Relaxed point defects in Nb5Os2W (R-3m)

Each is one defect in a periodic cell, named by the atoms that it adds and removes. Nearby atoms may have rearranged, and its site needn't be the most stable one. Unless it was free, the lattice is the bulk crystal's, which may come from another functional.

One interstitial O atom (Nb40OOs16W8), relaxed in r2SCAN with the lattice free:
65
Lattice="4.5374 7.8591 0 0.0403 -15.7414 -0.0343 0.1232 -26.268 -14.9147" pbc="T T T"
Nb 0.135 -26.28 -14.912
Nb 2.416 -22.329 -14.912
Nb 0.205 -39.405 -13.995
Nb 2.384 -35.424 -13.986
Nb 0.135 -31.502 -13.99
O 1.27 -29.541 -14.01
Nb 2.401 -27.578 -13.99
Os 2.409 -32.817 -13.081
Os 4.677 -28.89 -13.081
Os 2.394 -24.95 -13.051
Os 4.411 -20.876 -12.857
Nb 2.382 -30.183 -12.148
Nb 4.644 -26.25 -12.127
Nb 2.336 -22.314 -12.081
Nb 4.619 -18.36 -12.081
W 2.36 -27.557 -11.212
W 4.634 -23.618 -11.212
W 2.298 -19.656 -11.154
W 4.602 -15.746 -11.188
Nb 2.363 -24.933 -10.287
Nb 2.332 -17.049 -10.273
Nb 4.595 -13.13 -10.273
Nb 4.614 -20.993 -10.245
Os 2.344 -22.307 -9.35
Os 4.617 -18.37 -9.35
Os 2.328 -14.434 -9.35
Os 4.586 -10.498 -9.338
Nb 2.338 -19.679 -8.423
Nb 4.614 -15.753 -8.425
Nb 2.329 -11.812 -8.408
Nb 4.595 -7.887 -8.408
Nb 2.358 -24.93 -7.49
Nb 4.632 -21.003 -7.487
Nb 2.339 -17.06 -7.482
Nb 4.608 -13.13 -7.482
Nb 0.095 -26.239 -6.547
Nb 2.36 -22.315 -6.547
Nb 2.339 -14.44 -6.535
Nb 4.603 -10.508 -6.534
Os 0.087 -23.618 -5.624
Os 2.354 -19.688 -5.63
Os 0.071 -15.752 -5.601
Os 2.341 -11.82 -5.601
Nb 0.082 -20.997 -4.698
Nb 2.352 -17.066 -4.698
Nb 0.072 -13.131 -4.675
Nb 2.332 -9.197 -4.668
W 0.078 -18.374 -3.763
W 2.366 -14.456 -3.782
W 0.07 -10.501 -3.763
W 2.331 -6.586 -3.763
Nb 0.084 -15.757 -2.855
Nb 2.352 -11.828 -2.855
Nb 0.044 -7.875 -2.85
Nb 2.336 -3.96 -2.889
Os 0.126 -13.163 -1.955
Os 2.343 -9.203 -1.907
Os 0.054 -5.262 -1.91
Os 2.322 -1.332 -1.91
Nb 0.095 -10.474 -1.014
Nb 2.32 -6.621 -1.014
Nb 0.039 -2.633 -0.971
Nb 2.304 1.298 -0.969
Nb 2.554 -4.086 -0.241
Nb 4.549 0.002 -0.023
